Relaxed structures from a DFT study of gaseous Sn(OMe)3; name: trimethoxotin

They can include metastable forms and fragments. An ion may have rearranged or come apart. Learned potentials proposed many of the starting structures.

The neutral form of Sn(OMe)3 (3 C, 9 H, 3 O and 1 Sn atoms, doublet), relaxed in ωB97X-D3(BJ):
16
pbc="F F F"
Sn 0.645 -0.666 -0.39
C -2.111 -1.145 -1.36
O -1.214 -1.305 -0.272
H -3.133 -1.32 -0.986
H -2.067 -0.13 -1.792
H -1.916 -1.877 -2.164
C 1.393 2.103 -1.121
O 0.526 1.016 -1.407
H 2.408 1.936 -1.525
H 1.475 2.298 -0.037
H 0.98 3.003 -1.606
C 0.579 -0.816 2.564
O 1.093 -0.11 1.445
H 0.724 -0.186 3.458
H 1.115 -1.768 2.731
H -0.498 -1.034 2.462

The cation of Sn(OMe)3 (3 C, 9 H, 3 O and 1 Sn atoms, charge +1, singlet), relaxed in ωB97X-D3(BJ):
16
pbc="F F F"
Sn -0.005 0.001 0
C -2.204 -1.257 -1.516
O -1.418 -1.214 -0.292
H -2.897 -2.099 -1.389
H -2.773 -0.326 -1.645
H -1.562 -1.435 -2.39
C 1.565 2.187 -1.212
O 0.473 1.235 -1.345
H 2.53 1.665 -1.145
H 1.42 2.834 -0.334
H 1.537 2.795 -2.126
C 0.64 -0.931 2.727
O 0.936 -0.017 1.635
H 1.368 -0.692 3.514
H 0.769 -1.975 2.411
H -0.379 -0.77 3.106

The anion of Sn(OMe)3 (3 C, 9 H, 3 O and 1 Sn atoms, charge -1, singlet), relaxed in ωB97X-D3(BJ):
16
pbc="F F F"
Sn 1.45 -1.283 -0.816
C -1.587 -0.952 -0.901
O -0.533 -1.843 -0.714
H -1.851 -0.399 0.029
H -1.372 -0.188 -1.676
H -2.503 -1.497 -1.219
C 0.781 1.699 -0.859
O 1.095 0.58 -1.627
H 1.326 1.726 0.107
H -0.304 1.761 -0.615
H 1.037 2.631 -1.409
C 0.464 -0.445 1.952
O 1.579 -0.633 1.138
H 0.756 -0.492 3.024
H -0.322 -1.211 1.79
H -0.018 0.546 1.796
